Relaxed point defects in Ir3Si2 (P-3m1)

Each is one defect in a periodic cell, named by the atoms that it adds and removes. Nearby atoms may have rearranged, and its site needn't be the most stable one. Unless it was free, the lattice is the bulk crystal's, which may come from another functional.

One interstitial B atom (BIr42Si28), relaxed in r2SCAN with the lattice free:
71
Lattice="1.9921 -10.3511 0 5.9762 17.2518 0 5.9762 17.2518 10.3036" pbc="T T T"
Ir 2.022 -3.473 0.013
Ir 3.991 0.012 0.01
Ir 5.957 3.408 0.013
Ir 3.955 6.874 0.01
Ir 7.957 6.911 0.013
Ir 5.998 10.312 0.01
Si 3.99 -2.312 1.042
Si 1.991 1.038 1.007
Si 4.066 4.629 1.007
Si 5.968 8.034 1.042
Si 3.987 11.475 1.042
Si 7.887 11.531 1.007
Si 5.976 14.933 1.05
Ir 1.99 -1.191 1.691
Ir 3.894 2.334 1.705
Ir 1.992 5.629 1.705
Ir 5.997 5.742 1.691
Ir 3.984 9.183 1.672
Ir 8.058 9.235 1.705
Ir 5.957 12.646 1.691
B 1.992 3.432 2.084
Ir 3.986 -2.329 3.441
Ir 5.966 1.135 3.441
Ir 5.984 8.04 3.441
Ir 3.944 4.56 3.468
Ir 8.008 11.46 3.468
Ir 5.976 14.933 3.469
Ir 7.969 18.43 3.468
Si 5.973 5.733 4.093
Si 3.984 9.183 4.08
Si 5.977 12.631 4.093
Si 7.97 16.086 4.093
Si 4.014 2.265 4.158
Si 7.938 9.166 4.158
Si 9.961 12.668 4.158
Ir 5.972 3.439 5.139
Ir 4.004 6.88 5.129
Ir 5.968 10.351 5.129
Ir 7.964 13.777 5.139
Ir 5.984 17.233 5.139
Ir 9.948 17.218 5.129
Ir 7.968 20.684 5.18
Si 5.973 8.029 6.207
Si 3.989 11.483 6.207
Si 7.963 11.49 6.203
Si 5.976 14.933 6.213
Si 9.958 14.938 6.207
Si 7.964 18.376 6.203
Si 9.969 21.835 6.203
Ir 5.983 5.731 6.831
Ir 7.958 9.184 6.823
Ir 5.974 12.64 6.831
Ir 7.963 16.079 6.831
Ir 9.964 19.525 6.823
Ir 7.974 22.992 6.823
Ir 9.96 26.435 6.814
Ir 7.974 11.481 8.612
Ir 5.976 14.933 8.645
Ir 9.96 14.953 8.618
Ir 7.967 18.39 8.612
Ir 9.955 21.83 8.612
Ir 11.935 25.274 8.618
Ir 9.977 28.725 8.618
Si 7.951 9.173 9.218
Si 5.984 12.63 9.235
Si 9.96 12.653 9.218
Si 7.967 16.092 9.235
Si 9.977 19.524 9.218
Si 11.946 22.979 9.235
Si 9.96 26.435 9.23
Ir 7.968 20.684 10.268
